Relaxed structures from a DFT study of these cases:
- N on O's site with added H near the interface of amorphous Al2O3 on bixbyite In2O3(001)
- N on O's site near the interface of amorphous Al2O3 on bixbyite In2O3(001)

They can include metastable forms and reference structures, such as a clean host or a free molecule. Learned potentials proposed many of the starting structures, and made any amorphous part.

A periodic cell (Al44HIn48NO137, charge +2), relaxed in HSE06:
231
Lattice="10.1571 0 0 0 10.1571 0 0 0 26.5713" pbc="T T T"
O 6.449 4.015 0.142
O 1.94 4.485 0.29
O 3.859 9.482 0.358
In 2.661 7.788 0.971
In 7.857 2.697 1.116
In 0.072 4.951 1.101
In 0.195 9.843 1.082
In 5.28 0.572 1.248
In 7.605 7.761 1.156
In 2.702 2.781 1.261
In 5.348 5.437 1.276
O 9.296 1.25 2.097
O 1.182 6.438 2.143
O 6.304 9.099 2.133
O 4.187 4.044 2.239
O 3.995 6.797 2.334
O 1.699 9.178 2.419
O 8.725 4.136 2.482
O 6.785 6.35 2.527
O 9.064 8.673 2.475
O 3.656 1.339 2.554
O 6.487 1.738 2.619
O 1.359 3.634 2.696
In 7.811 0.135 3.325
In 2.64 5.25 3.317
In 9.962 2.679 3.687
In 0.469 7.766 3.65
In 5.505 7.774 3.668
In 4.908 2.684 3.762
In 2.651 0.163 3.996
In 7.781 5.232 4.059
O 1.335 1.704 4.84
O 6.43 3.686 4.83
O 9.095 6.818 4.806
O 3.995 8.74 4.765
O 8.731 1.28 4.872
O 3.647 4.146 4.906
O 1.716 6.368 4.883
O 6.776 9.204 4.858
O 6.311 6.449 5.23
O 1.238 9.119 5.211
O 4.09 1.346 5.282
O 9.188 4.043 5.261
In 0.14 0.502 6.218
In 2.672 2.717 6.211
In 7.765 2.706 6.224
In 5.205 4.913 6.22
In 0.141 5.601 6.213
In 2.655 7.795 6.208
In 7.743 7.793 6.197
In 5.217 9.979 6.203
O 6.329 1.369 7.2
O 1.254 4.064 7.193
O 4.088 6.457 7.18
O 9.168 9.134 7.19
O 1.702 1.299 7.59
O 9.098 1.733 7.644
O 6.777 4.137 7.559
O 8.715 6.382 7.556
O 6.401 8.762 7.623
O 3.633 9.217 7.562
O 4.008 3.679 7.665
O 1.317 6.839 7.652
In 7.741 0.173 8.394
In 2.672 5.265 8.386
In 0.483 2.716 8.734
In 5.556 2.719 8.748
In 4.856 7.808 8.726
In 9.925 7.804 8.753
In 2.675 0.197 9.101
In 7.738 5.276 9.072
O 9.103 3.69 9.848
O 4.025 1.753 9.935
O 1.702 4.153 9.946
O 3.631 6.401 9.921
O 6.394 6.863 9.879
O 1.307 8.8 9.899
O 6.782 1.285 9.967
O 8.687 9.23 9.959
O 6.343 4.085 10.298
O 9.139 6.466 10.329
O 4.09 9.181 10.342
O 1.251 1.395 10.373
In 7.762 2.738 11.238
In 0.133 4.925 11.222
In 5.206 5.624 11.247
In 2.673 7.83 11.241
In 5.215 0.546 11.317
In 2.685 2.764 11.276
In 7.7 7.797 11.313
In 0.089 10.02 11.278
O 4.12 4.076 12.212
O 1.254 6.456 12.192
O 9.181 1.406 12.377
O 6.244 9.157 12.409
O 8.733 4.148 12.581
O 3.994 6.878 12.632
O 6.431 1.846 12.675
O 1.377 3.724 12.729
O 6.714 6.375 12.669
O 9.055 8.792 12.658
O 1.621 9.226 12.713
O 3.648 1.409 12.792
In 7.702 0.18 13.397
In 2.685 5.359 13.401
In 0.473 7.715 13.729
In 4.903 2.813 13.829
In 9.99 2.837 13.8
In 5.43 7.668 13.965
In 2.629 0.212 14.12
In 7.799 5.237 14.107
O 9.018 6.767 14.642
O 3.875 4.45 14.846
O 1.06 1.437 14.977
O 1.876 6.643 15.006
N 3.995 8.98 14.999
O 6.594 3.61 15.095
O 7.198 8.893 15.08
O 8.511 1.248 15.183
O 5.669 1.156 15.288
O 9.292 4.084 15.334
O 6.178 6.275 15.428
O 10.008 9.026 15.576
Al 7.066 2.038 15.805
Al 8.588 7.979 15.767
H 6.727 9.341 15.797
Al 9.983 0.556 15.908
Al 4.543 0.094 16.252
O 3.275 1.276 16.346
O 1.61 3.873 16.312
Al 6.018 4.802 16.314
O 3.362 8.584 16.286
Al 3.168 4.716 16.42
Al 0.059 4.764 16.661
Al 1.966 7.325 16.679
Al 1.846 2.125 16.773
O 4.679 3.969 17.154
O 0.285 6.438 17.197
O 7.488 4.935 17.386
O 0.47 1.135 17.468
O 8.278 7.854 17.476
O 5.671 9.744 17.539
O 7.241 2.059 17.561
O 2.947 6.04 17.581
O 1.371 8.486 17.999
O 9.747 3.916 18.255
Al 7.745 6.406 18.346
O 2.383 2.828 18.438
Al 7.974 3.492 18.385
Al 9.916 7.825 18.478
Al 4.136 3.125 18.599
Al 6.477 0.795 18.747
Al 5.637 8.348 18.78
O 6.198 6.659 19.086
O 3.978 8.013 19.084
Al 0.612 0.669 19.224
O 4.907 1.683 19.317
Al 1.022 3.59 19.361
Al 3.213 6.169 19.432
Al 2.432 8.72 19.405
O 9.619 9.459 19.506
O 4.252 4.538 19.643
O 8.976 6.716 19.597
O 2.309 0.275 19.749
O 6.855 3.879 19.666
O 6.677 9.402 19.707
O 7.662 1.407 20.03
O 0.213 2.18 20.121
O 1.845 4.898 20.192
O 1.916 7.294 20.28
Al 5.9 5.324 20.486
Al 8.194 9.796 20.679
Al 3.881 0.985 20.787
Al 6.489 2.573 20.933
O 4.285 6.318 21.109
Al 3.694 4.197 21.415
Al 8.57 6.725 21.351
O 3.067 2.466 21.475
Al 9.262 2.253 21.583
O 5.497 1.249 21.722
O 7.218 5.693 21.651
Al 1.62 6.138 21.682
O 3.681 9.5 21.743
O 5.436 3.955 21.752
O 7.896 8.343 21.804
O 9.179 0.513 21.987
O 7.76 2.97 22.083
O 10.037 6.065 22.086
Al 3.986 7.719 22.191
O 0.149 3.37 22.492
O 2.486 4.667 22.625
Al 1.82 2.849 22.822
O 1.485 0.974 22.948
O 2.404 7.335 22.851
Al 6.903 4.251 23.077
Al 2.919 10.148 23.212
Al -0.001 0.075 23.409
Al 6.928 8.312 23.355
Al 5.71 1.202 23.476
Al 9.974 4.902 23.472
O 5.211 7.76 23.464
O 0.114 8.571 23.954
O 6.896 10.046 23.963
O 4.091 0.927 24.112
O 6.134 2.756 24.141
O 6.112 5.424 24.146
O 8.403 4.686 24.151
O 7.944 7.4 24.434
O 1.623 3.185 24.587
O 0.878 5.86 24.578
Al 1.754 7.698 24.555
O 2.501 9.341 24.659
O 9.482 1.069 24.766
Al 4.817 6.346 24.91
Al 2.327 4.882 25.207
O 4.101 4.582 25.287
Al 7.475 5.825 25.255
Al 7.917 0.368 25.375
Al 9.442 7.796 25.409
O 3.129 6.803 25.463
Al 0.462 2.262 25.585
Al 5.258 3.264 25.587
Al 3.216 0.476 25.761
O 6.014 6.72 26.288
O 0.876 8.085 26.328
O 8.606 9.17 26.313
O 4.203 2.006 26.432
O 1.581 1.177 26.524
O 6.925 1.19 26.504
O 8.781 6.359 26.537
O 9.571 3.236 26.554

A periodic cell (Al44HIn48NO137, charge +1, net moment 1 μB), relaxed in HSE06:
231
Lattice="10.1571 0 0 0 10.1571 0 0 0 26.5713" pbc="T T T"
O 9.586 3.25 -0.002
O 6.453 4.023 0.167
O 1.95 4.513 0.276
O 3.873 9.508 0.361
In 2.683 7.802 0.96
In 7.871 2.712 1.122
In 0.085 4.973 1.091
In 0.213 9.859 1.081
In 7.614 7.779 1.155
In 5.294 0.592 1.25
In 2.712 2.805 1.251
In 5.356 5.455 1.274
O 9.312 1.262 2.104
O 1.198 6.45 2.144
O 6.315 9.114 2.138
O 4.197 4.062 2.244
O 4.008 6.812 2.336
O 1.716 9.188 2.418
O 8.743 4.15 2.486
O 6.799 6.363 2.531
O 9.077 8.685 2.48
O 3.668 1.358 2.556
O 6.501 1.749 2.631
O 1.376 3.647 2.693
In 7.825 0.143 3.325
In 2.655 5.261 3.313
In 0.484 7.775 3.647
In 9.981 2.687 3.682
In 5.524 7.78 3.667
In 4.919 2.695 3.762
In 2.67 0.168 3.991
In 7.795 5.238 4.059
O 1.352 1.709 4.835
O 6.447 3.692 4.83
O 9.113 6.818 4.803
O 4.012 8.741 4.76
O 8.75 1.284 4.871
O 3.662 4.15 4.912
O 1.734 6.37 4.877
O 6.795 9.205 4.856
O 6.326 6.451 5.235
O 1.259 9.12 5.209
O 4.107 1.347 5.28
O 9.207 4.044 5.26
In 0.16 0.504 6.214
In 2.692 2.714 6.214
In 7.783 2.705 6.222
In 5.225 4.91 6.229
In 0.165 5.595 6.207
In 2.677 7.787 6.204
In 7.76 7.792 6.197
In 5.236 9.978 6.199
O 6.348 1.368 7.188
O 1.273 4.057 7.199
O 4.102 6.448 7.187
O 9.187 9.131 7.174
O 8.738 6.373 7.547
O 3.655 9.209 7.543
O 1.725 1.292 7.578
O 9.121 1.732 7.641
O 6.8 4.129 7.555
O 1.341 6.821 7.636
O 6.419 8.762 7.62
O 4.03 3.671 7.673
In 7.76 0.173 8.389
In 2.685 5.249 8.405
In 0.508 2.711 8.741
In 4.872 7.799 8.726
In 9.952 7.789 8.734
In 5.578 2.705 8.757
In 2.699 0.176 9.086
In 7.775 5.256 9.068
O 6.415 6.831 9.834
O 4.038 1.73 9.931
O 9.125 3.678 9.855
O 3.638 6.388 9.934
O 1.337 8.765 9.858
O 8.723 9.216 9.928
O 6.801 1.28 9.953
O 1.719 4.139 9.972
O 1.276 1.373 10.337
O 6.376 4.07 10.288
O 9.192 6.445 10.323
O 4.105 9.153 10.322
In 7.786 2.733 11.249
In 5.234 5.597 11.233
In 0.138 10.002 11.245
In 5.21 0.53 11.319
In 2.692 2.7 11.311
In 0.144 4.887 11.274
In 2.68 7.812 11.256
In 7.73 7.791 11.257
O 4.148 4.033 12.164
O 9.224 1.402 12.33
O 1.236 6.426 12.331
O 6.307 9.147 12.297
O 6.445 1.821 12.648
O 8.758 4.122 12.623
O 6.779 6.376 12.593
O 4.005 6.84 12.636
O 9.101 8.79 12.614
O 1.671 9.19 12.613
O 1.363 3.654 12.733
O 3.64 1.328 12.837
In 7.763 0.179 13.328
In 2.727 5.262 13.373
In 4.918 2.744 13.84
In 0.412 7.755 13.754
In 10.017 2.738 13.897
In 5.489 7.67 13.874
In 7.851 5.278 14.116
In 2.546 0.071 14.207
O 3.802 4.245 14.81
O 8.918 6.964 14.777
O 7.121 8.922 14.915
N 4.226 9.103 14.947
O 1.079 1.399 15.07
O 6.632 3.518 15.095
O 5.862 1.08 15.245
O 8.673 1.093 15.165
O 6.147 6.131 15.233
O 2.163 6.313 15.246
O 9.26 4.099 15.334
O 1.088 8.9 15.415
H 6.605 9.614 15.363
Al 7.264 1.988 15.789
Al 8.136 7.941 16.013
Al 0 0.161 16.085
Al 4.671 0.249 16.243
Al 6.007 4.735 16.265
Al 3.021 4.93 16.282
O 3.357 1.335 16.368
O 1.538 3.888 16.371
Al 10.134 4.743 16.712
Al 1.606 7.252 16.691
Al 1.864 2.142 16.753
O 9.156 9.058 16.938
O 4.595 4.136 17.133
O 0.007 6.49 17.129
O 7.445 4.865 17.394
O 7.088 7.585 17.365
O 0.615 1.08 17.528
O 7.291 2.046 17.554
O 5.568 9.884 17.621
O 2.761 6.091 17.657
O 1.432 8.466 18.034
O 9.726 3.938 18.319
Al 7.968 3.454 18.432
Al 7.602 6.301 18.43
Al 9.84 8.19 18.424
O 2.389 2.835 18.471
Al 4.125 3.214 18.563
Al 5.853 8.277 18.609
Al 6.493 0.82 18.754
O 4.122 7.978 18.947
Al 0.754 0.745 19.285
O 4.972 1.817 19.363
Al 1.055 3.634 19.378
Al 3.289 6.2 19.415
O 6.214 6.603 19.406
Al 2.593 8.718 19.354
O 8.907 6.971 19.468
O 6.823 9.407 19.611
O 9.731 9.581 19.626
O 2.449 0.277 19.745
O 6.91 3.928 19.726
O 4.256 4.57 19.672
O 7.688 1.466 20.042
O 0.28 2.224 20.179
O 1.844 4.937 20.242
O 2.104 7.357 20.332
Al 5.928 5.342 20.616
Al 8.226 9.861 20.687
Al 3.925 1.035 20.785
Al 6.49 2.599 20.939
O 4.285 6.281 21.219
Al 8.567 6.806 21.285
Al 3.701 4.256 21.439
O 3.094 2.5 21.512
Al 9.274 2.295 21.6
O 5.531 1.256 21.737
O 7.306 5.698 21.737
Al 1.662 6.191 21.67
O 5.451 3.969 21.8
O 7.897 8.397 21.813
O 3.732 9.524 21.775
O 9.172 0.564 22.031
O 10.052 6.142 22.024
O 7.764 2.977 22.115
Al 3.987 7.74 22.204
O 0.154 3.419 22.517
O 2.49 4.696 22.678
Al 1.83 2.883 22.828
O 1.494 0.999 22.948
O 2.408 7.373 22.885
Al 6.946 4.266 23.105
Al 2.938 0.023 23.213
Al 0.012 0.105 23.419
Al 9.969 4.981 23.425
Al 6.939 8.331 23.359
Al 5.73 1.221 23.488
O 5.223 7.766 23.49
O 0.121 8.602 23.969
O 6.904 10.059 23.987
O 4.111 0.951 24.128
O 6.163 2.764 24.173
O 8.437 4.715 24.178
O 6.132 5.425 24.181
O 7.955 7.427 24.45
O 1.658 3.179 24.604
O 0.876 5.895 24.572
Al 1.767 7.734 24.564
O 2.502 9.384 24.668
O 9.498 1.087 24.791
Al 4.835 6.38 24.909
Al 2.329 4.89 25.175
O 4.109 4.614 25.299
Al 7.498 5.853 25.261
Al 7.933 0.382 25.386
Al 9.458 7.817 25.412
O 3.145 6.842 25.478
Al 0.476 2.284 25.591
Al 5.267 3.297 25.589
Al 3.232 0.505 25.762
O 6.032 6.747 26.302
O 0.888 8.107 26.338
O 8.622 9.185 26.327
O 4.219 2.033 26.442
O 1.594 1.201 26.544
O 6.948 1.194 26.529
O 8.798 6.379 26.549

A periodic cell (Al44HIn48NO137, charge +1, net moment 1 μB), relaxed in HSE06:
231
Lattice="10.1571 0 0 0 10.1571 0 0 0 26.5713" pbc="T T T"
O 6.453 4.013 0.163
O 1.951 4.502 0.271
O 3.873 9.5 0.353
In 2.683 7.793 0.957
In 7.871 2.702 1.12
In 0.086 4.962 1.089
In 0.214 9.852 1.077
In 5.294 0.582 1.246
In 2.714 2.795 1.247
In 7.616 7.77 1.151
In 5.358 5.445 1.271
O 9.312 1.253 2.099
O 1.199 6.441 2.138
O 6.315 9.104 2.133
O 4.197 4.052 2.239
O 4.01 6.802 2.33
O 1.717 9.178 2.413
O 8.743 4.14 2.481
O 6.801 6.353 2.526
O 9.079 8.676 2.475
O 3.667 1.347 2.55
O 6.501 1.738 2.626
O 1.375 3.637 2.687
In 7.825 0.132 3.323
In 2.656 5.249 3.311
In 0.483 7.764 3.644
In 9.982 2.675 3.679
In 5.526 7.768 3.665
In 4.918 2.683 3.76
In 2.671 0.157 3.988
In 7.795 5.226 4.056
O 1.352 1.697 4.832
O 6.447 3.679 4.824
O 9.113 6.807 4.798
O 4.012 8.728 4.755
O 8.751 1.271 4.867
O 3.66 4.135 4.908
O 1.732 6.357 4.872
O 6.796 9.191 4.853
O 6.326 6.438 5.23
O 1.26 9.108 5.204
O 4.106 1.333 5.276
O 9.207 4.031 5.255
In 0.16 0.491 6.213
In 2.691 2.699 6.215
In 7.783 2.691 6.218
In 5.224 4.896 6.226
In 0.163 5.582 6.204
In 2.678 7.774 6.2
In 7.76 7.777 6.197
In 5.235 9.962 6.198
O 6.35 1.351 7.181
O 1.269 4.042 7.198
O 4.101 6.433 7.177
O 9.188 9.117 7.172
O 6.799 4.112 7.549
O 8.739 6.358 7.544
O 3.653 9.194 7.541
O 1.722 1.276 7.58
O 9.12 1.719 7.636
O 1.341 6.81 7.631
O 6.419 8.747 7.618
O 4.029 3.656 7.667
In 7.763 0.158 8.388
In 2.68 5.231 8.399
In 0.504 2.693 8.746
In 5.575 2.682 8.749
In 4.871 7.781 8.724
In 9.958 7.778 8.732
In 2.695 0.157 9.089
In 7.778 5.233 9.064
O 6.416 6.805 9.823
O 6.798 1.26 9.946
O 4.032 1.711 9.92
O 9.118 3.655 9.862
O 3.63 6.37 9.917
O 1.334 8.752 9.873
O 8.734 9.204 9.928
O 1.717 4.119 9.973
O 1.266 1.353 10.344
O 6.373 4.039 10.278
O 9.2 6.428 10.313
O 4.106 9.134 10.321
In 5.223 5.552 11.205
In 7.745 7.777 11.237
In 5.212 0.517 11.316
In 2.689 2.668 11.316
In 7.776 2.703 11.262
In 0.144 4.872 11.271
In 2.676 7.8 11.258
In 0.135 9.99 11.278
O 4.137 3.996 12.169
O 1.222 6.416 12.346
O 6.321 9.116 12.273
O 9.201 1.374 12.356
O 8.761 4.111 12.62
O 6.803 6.33 12.555
O 4.011 6.793 12.587
O 9.089 8.78 12.636
O 1.686 9.177 12.647
O 6.431 1.793 12.652
O 1.364 3.636 12.739
O 3.644 1.281 12.822
In 7.723 0.142 13.397
In 2.722 5.253 13.358
In 5.544 7.622 13.768
In 0.414 7.761 13.779
In 4.874 2.714 13.878
In 9.995 2.734 13.876
In 7.87 5.285 14.117
In 2.648 0.016 14.251
O 3.83 4.318 14.811
O 8.893 7.003 14.795
N 4.2 8.87 14.943
O 6.945 9.005 15.014
O 1.076 1.416 15.091
O 6.657 3.573 15.064
O 8.687 1.123 15.173
O 5.802 1.225 15.229
O 6.18 6.169 15.24
O 9.271 4.109 15.328
O 2.167 6.364 15.253
H 3.681 8.149 15.433
O 1.097 8.921 15.435
Al 7.264 2.042 15.765
Al 5.515 9.788 15.833
O 3.176 1.486 15.909
Al 8.034 8.002 15.975
Al 10.155 0.152 16.098
Al 6.016 4.757 16.246
Al 3.026 4.968 16.277
O 1.521 3.959 16.383
Al 10.101 4.771 16.722
Al 1.59 7.264 16.712
Al 1.784 2.224 16.754
O 9.13 9.06 16.919
O 4.608 4.132 17.122
O 0.009 6.5 17.161
O 7.459 4.859 17.393
O 7.085 7.58 17.387
O 0.616 1.089 17.534
O 7.286 2.056 17.531
O 5.645 9.833 17.552
O 2.786 6.12 17.658
O 1.411 8.479 18.047
O 9.732 3.921 18.317
O 2.421 2.822 18.424
Al 7.967 3.438 18.436
Al 7.599 6.289 18.433
Al 9.811 8.177 18.401
Al 4.158 3.23 18.563
Al 5.861 8.271 18.633
Al 6.481 0.816 18.707
O 4.128 7.991 18.961
Al 0.741 0.721 19.287
O 4.962 1.795 19.329
Al 1.071 3.621 19.365
Al 3.309 6.212 19.419
O 6.213 6.597 19.416
Al 2.591 8.717 19.351
O 8.899 6.963 19.472
O 6.775 9.431 19.641
O 9.702 9.573 19.611
O 2.441 0.274 19.745
O 6.9 3.928 19.719
O 4.262 4.573 19.672
O 7.693 1.48 20.004
O 0.299 2.215 20.173
O 1.851 4.924 20.228
O 2.111 7.351 20.329
Al 5.934 5.34 20.625
Al 8.208 9.866 20.679
Al 3.93 1.026 20.771
Al 6.501 2.595 20.929
O 4.289 6.278 21.22
Al 8.57 6.804 21.285
Al 3.706 4.249 21.437
O 3.099 2.494 21.498
Al 9.285 2.294 21.591
O 5.537 1.257 21.722
O 7.313 5.692 21.74
Al 1.665 6.183 21.663
O 5.456 3.963 21.799
O 7.896 8.394 21.808
O 3.735 9.522 21.769
O 9.168 0.564 22.017
O 10.057 6.137 22.019
O 7.772 2.973 22.104
Al 3.988 7.739 22.202
O 0.159 3.418 22.508
O 2.493 4.689 22.669
Al 1.834 2.878 22.82
O 1.492 0.995 22.937
O 2.409 7.368 22.879
Al 6.952 4.257 23.104
Al 2.936 0.022 23.204
Al 0.008 0.101 23.408
Al 9.973 4.977 23.42
Al 6.94 8.326 23.353
Al 5.731 1.217 23.476
O 5.225 7.761 23.487
O 0.121 8.599 23.961
O 6.904 10.055 23.978
O 4.11 0.952 24.116
O 6.169 2.757 24.166
O 8.442 4.707 24.174
O 6.136 5.418 24.177
O 7.957 7.422 24.443
O 1.658 3.173 24.596
O 0.88 5.889 24.566
Al 1.77 7.729 24.559
O 2.507 9.379 24.658
O 9.497 1.083 24.78
Al 4.837 6.371 24.905
Al 2.332 4.885 25.172
O 4.111 4.605 25.291
Al 7.502 5.848 25.256
Al 7.932 0.378 25.379
Al 9.459 7.814 25.406
O 3.148 6.834 25.473
Al 0.477 2.277 25.584
Al 5.269 3.288 25.584
Al 3.233 0.499 25.755
O 6.034 6.738 26.298
O 0.892 8.102 26.33
O 8.623 9.181 26.321
O 4.22 2.024 26.434
O 1.595 1.194 26.535
O 6.947 1.188 26.523
O 8.801 6.374 26.543
O 9.586 3.242 26.564

A periodic cell (Al44HIn48NO137), relaxed in HSE06:
231
Lattice="10.1571 0 0 0 10.1571 0 0 0 26.5713" pbc="T T T"
O 6.446 4.001 0.172
O 1.944 4.495 0.258
O 3.871 9.492 0.362
In 2.679 7.783 0.956
In 7.869 2.694 1.124
In 0.086 4.955 1.087
In 0.211 9.842 1.08
In 2.71 2.795 1.246
In 7.612 7.763 1.153
In 5.29 0.578 1.253
In 5.354 5.441 1.273
O 9.31 1.246 2.102
O 1.196 6.435 2.141
O 6.313 9.099 2.134
O 4.191 4.05 2.242
O 4.007 6.799 2.333
O 1.714 9.174 2.415
O 8.739 4.138 2.483
O 6.796 6.349 2.528
O 9.076 8.671 2.477
O 3.662 1.348 2.553
O 6.496 1.735 2.632
O 1.37 3.638 2.684
In 7.824 0.13 3.329
In 2.652 5.249 3.319
In 9.979 2.678 3.685
In 0.483 7.763 3.65
In 5.523 7.77 3.671
In 4.914 2.686 3.767
In 2.666 0.16 3.994
In 7.794 5.229 4.062
O 1.351 1.705 4.833
O 6.443 3.687 4.825
O 9.109 6.811 4.8
O 4.008 8.732 4.754
O 8.747 1.279 4.866
O 3.659 4.141 4.91
O 1.73 6.364 4.876
O 6.791 9.194 4.852
O 6.323 6.443 5.232
O 1.256 9.115 5.204
O 4.1 1.339 5.277
O 9.207 4.038 5.256
In 0.158 0.5 6.22
In 2.688 2.708 6.227
In 7.779 2.701 6.227
In 5.222 4.905 6.238
In 0.16 5.59 6.219
In 2.675 7.782 6.211
In 7.757 7.784 6.207
In 5.23 9.971 6.207
O 6.344 1.366 7.175
O 1.272 4.053 7.202
O 4.098 6.444 7.187
O 9.184 9.125 7.163
O 8.735 6.366 7.546
O 3.646 9.208 7.537
O 1.72 1.287 7.579
O 9.122 1.732 7.633
O 6.801 4.129 7.552
O 1.338 6.819 7.634
O 6.411 8.759 7.616
O 4.03 3.671 7.669
In 7.757 0.173 8.391
In 2.684 5.249 8.426
In 4.864 7.798 8.743
In 9.955 7.789 8.748
In 0.502 2.709 8.759
In 5.577 2.71 8.769
In 2.683 0.17 9.1
In 7.776 5.249 9.085
O 6.417 6.824 9.82
O 6.799 1.295 9.929
O 4.022 1.736 9.92
O 9.12 3.67 9.865
O 3.635 6.393 9.943
O 1.335 8.761 9.871
O 8.729 9.217 9.909
O 1.713 4.136 9.976
O 1.26 1.371 10.343
O 6.374 4.071 10.292
O 9.201 6.437 10.316
O 4.088 9.159 10.308
In 5.202 0.542 11.311
In 2.687 2.695 11.335
In 7.785 2.721 11.275
In 0.143 4.886 11.301
In 5.248 5.608 11.266
In 2.686 7.823 11.293
In 7.729 7.797 11.252
In 0.12 10.005 11.277
O 4.144 4.038 12.165
O 6.304 9.151 12.199
O 9.183 1.376 12.366
O 1.238 6.43 12.36
O 6.425 1.816 12.628
O 8.756 4.123 12.629
O 6.808 6.376 12.583
O 4.034 6.856 12.649
O 9.094 8.775 12.598
O 1.666 9.2 12.627
O 1.358 3.655 12.741
O 3.627 1.32 12.824
In 7.69 0.135 13.411
In 2.748 5.274 13.382
In 0.376 7.769 13.772
In 4.923 2.729 13.858
In 9.999 2.723 13.909
In 5.559 7.755 13.887
In 7.872 5.304 14.138
In 2.564 0.071 14.236
O 3.802 4.228 14.813
O 7.048 8.944 14.841
O 8.934 6.964 14.852
N 4.129 8.969 15.004
O 1.082 1.404 15.072
O 6.699 3.541 15.092
O 8.686 1.125 15.199
O 5.792 1.2 15.194
O 6.133 6.123 15.227
O 9.321 4.134 15.323
O 2.206 6.312 15.282
H 3.563 8.232 15.412
O 1.066 8.903 15.419
Al 7.239 1.97 15.787
Al 8.019 8.053 15.941
Al 4.753 0.157 16.139
Al 10.141 0.163 16.084
Al 6.032 4.73 16.25
O 3.368 1.225 16.325
Al 3.052 4.915 16.294
O 1.581 3.867 16.411
Al 1.909 2.093 16.731
Al 0.015 4.73 16.723
Al 1.615 7.224 16.72
O 9.132 9.057 16.932
O 4.626 4.112 17.128
O 0.059 6.457 17.192
O 7.461 4.863 17.396
O 7.066 7.596 17.352
O 0.635 1.064 17.527
O 7.287 2.045 17.558
O 5.574 9.893 17.611
O 2.807 6.081 17.677
O 1.436 8.462 18.035
O 9.745 3.91 18.324
Al 7.98 3.456 18.418
Al 7.596 6.315 18.397
Al 9.831 8.167 18.382
O 2.433 2.789 18.477
Al 4.158 3.196 18.557
Al 5.857 8.288 18.582
Al 6.505 0.808 18.735
O 4.135 7.979 18.963
Al 0.762 0.714 19.272
Al 2.594 8.7 19.349
O 5 1.812 19.388
Al 1.085 3.594 19.363
Al 3.35 6.206 19.415
O 6.213 6.586 19.396
O 8.895 6.964 19.456
O 6.822 9.399 19.609
O 9.736 9.553 19.618
O 6.923 3.901 19.727
O 4.28 4.555 19.666
O 2.456 0.254 19.759
O 7.709 1.444 20.051
O 0.299 2.192 20.176
O 1.872 4.88 20.269
O 2.12 7.325 20.324
Al 5.941 5.311 20.596
Al 8.233 9.838 20.671
Al 3.929 1.015 20.78
Al 6.483 2.569 20.927
O 4.291 6.263 21.216
Al 8.563 6.787 21.261
Al 3.689 4.238 21.425
O 3.097 2.476 21.518
Al 9.26 2.268 21.569
O 5.531 1.229 21.744
O 7.307 5.677 21.734
Al 1.665 6.164 21.654
O 5.448 3.949 21.796
O 7.899 8.375 21.808
O 3.736 9.503 21.784
O 9.173 0.54 22.027
O 10.052 6.122 22.006
O 7.756 2.95 22.114
Al 3.986 7.721 22.197
O 0.145 3.394 22.503
O 2.497 4.673 22.698
Al 1.823 2.861 22.817
O 2.407 7.349 22.878
O 1.495 0.978 22.954
Al 6.94 4.246 23.09
Al 2.94 0.007 23.213
Al 6.94 8.31 23.348
Al 0.01 0.088 23.412
Al 9.964 4.96 23.405
Al 5.731 1.202 23.488
O 5.223 7.743 23.487
O 0.121 8.585 23.968
O 6.902 10.036 23.989
O 4.113 0.93 24.135
O 6.163 2.742 24.178
O 8.436 4.697 24.169
O 6.131 5.401 24.181
O 7.954 7.41 24.447
O 1.648 3.155 24.596
O 0.868 5.877 24.562
Al 1.767 7.713 24.554
O 2.504 9.362 24.667
O 9.495 1.064 24.791
Al 4.833 6.36 24.902
Al 2.324 4.864 25.15
O 4.106 4.595 25.298
Al 7.5 5.835 25.251
Al 7.93 0.361 25.384
Al 9.459 7.797 25.407
O 3.144 6.825 25.471
Al 0.471 2.263 25.587
Al 5.264 3.281 25.587
Al 3.23 0.486 25.761
O 6.03 6.728 26.298
O 0.887 8.088 26.336
O 8.621 9.164 26.325
O 4.216 2.017 26.442
O 1.591 1.183 26.541
O 6.949 1.172 26.532
O 8.796 6.36 26.545
O 9.581 3.23 26.568
